Relaxed structures: In0.8125Ga0.1875As/AlAs0.4375Sb0.5625 on InAs(001)

Each layer is strained to the substrate's lattice, and an alloy is one quasirandom cell.

A superlattice of the two layers (Al24As33Ga5In19Sb15), relaxed in r2SCAN:
96
Lattice="8.6069 0 0 0 8.6069 0 0 0 35.1251" pbc="T T T"
In 0 4.255 0.69
In 8.571 0.038 0.801
Ga 4.302 4.313 0.754
In 4.335 8.589 0.82
As 2.236 4.291 2.119
As 6.373 4.389 2.172
As 2.154 0.012 2.265
As 6.445 8.515 2.371
In 2.195 2.196 3.711
In 6.416 2.205 3.703
In 2.168 6.41 3.682
Ga 6.431 6.398 3.685
As 0 2.161 5.149
As 4.396 6.348 5.146
As 8.506 6.43 5.063
As 4.308 2.251 5.265
Ga 4.324 4.324 6.611
In 8.592 4.318 6.624
In 4.322 8.576 6.616
In 8.585 8.58 6.619
As 2.259 4.318 8.002
As 6.351 4.304 8.031
As 2.163 8.598 8.123
As 6.441 -0.001 8.154
In 2.199 2.199 9.599
In 6.414 2.196 9.604
In 2.197 6.413 9.591
In 6.411 6.412 9.597
As 0 6.427 11.031
As 8.599 2.178 11.07
As 4.319 2.261 11.2
As 4.305 6.352 11.17
In 8.585 8.583 12.533
Ga 4.327 4.327 12.603
In 8.576 4.326 12.594
In 4.318 8.593 12.578
As 2.249 4.312 13.955
As 2.139 8.601 14.023
As 6.354 4.403 14.078
As 6.46 8.502 14.097
In 6.437 2.14 15.497
In 2.166 2.172 15.477
In 2.185 6.437 15.502
Ga 6.425 6.466 15.519
As 8.519 6.457 16.907
As 0.007 2.15 16.99
As 4.293 2.13 17.029
As 4.394 6.479 16.994
Al 8.576 4.323 18.212
Al 4.236 0.011 18.339
Al 4.333 4.298 18.259
Al 0.058 8.591 18.265
As 2.122 0.005 19.685
Sb 2.132 4.313 19.713
Sb 6.479 0.017 19.799
Sb 6.476 4.282 19.819
Al 2.139 6.574 21.112
Al 2.065 2.051 21.156
Al 6.46 6.461 21.315
Al 6.575 2.139 21.384
As 0.093 2.131 22.695
Sb 4.244 2.133 22.719
Sb 4.227 6.475 22.748
Sb 0.069 6.469 22.755
Al 0.136 4.173 24.145
Al 0.122 0.126 24.168
Al 4.171 0.012 24.294
Al 4.157 4.292 24.264
Sb 6.489 0.039 25.62
Sb 6.489 4.268 25.624
As 2.104 0.037 25.661
As 2.103 4.267 25.66
Al 2.042 6.458 26.934
Al 2.131 2.149 27.027
Al 6.594 6.473 27.11
Al 6.463 2.136 27.207
As 0.054 2.132 28.436
As 4.24 2.13 28.408
Sb 4.259 6.47 28.436
As 0.075 6.483 28.451
Al 0.047 4.296 29.706
Al 0.12 0.021 29.818
Al 4.264 4.167 29.807
Al 4.169 0.13 29.882
Sb 6.494 4.252 31.24
Sb 6.462 0.048 31.261
As 2.13 0.066 31.321
Sb 2.117 4.263 31.333
Al 6.431 6.447 32.717
Al 2.169 6.573 32.669
Al 2.042 2.061 32.852
Al 6.587 2.154 32.872
Sb 0.009 6.494 34.174
As 0.004 2.107 34.277
Sb 4.322 2.21 34.294
Sb 4.287 6.394 34.256
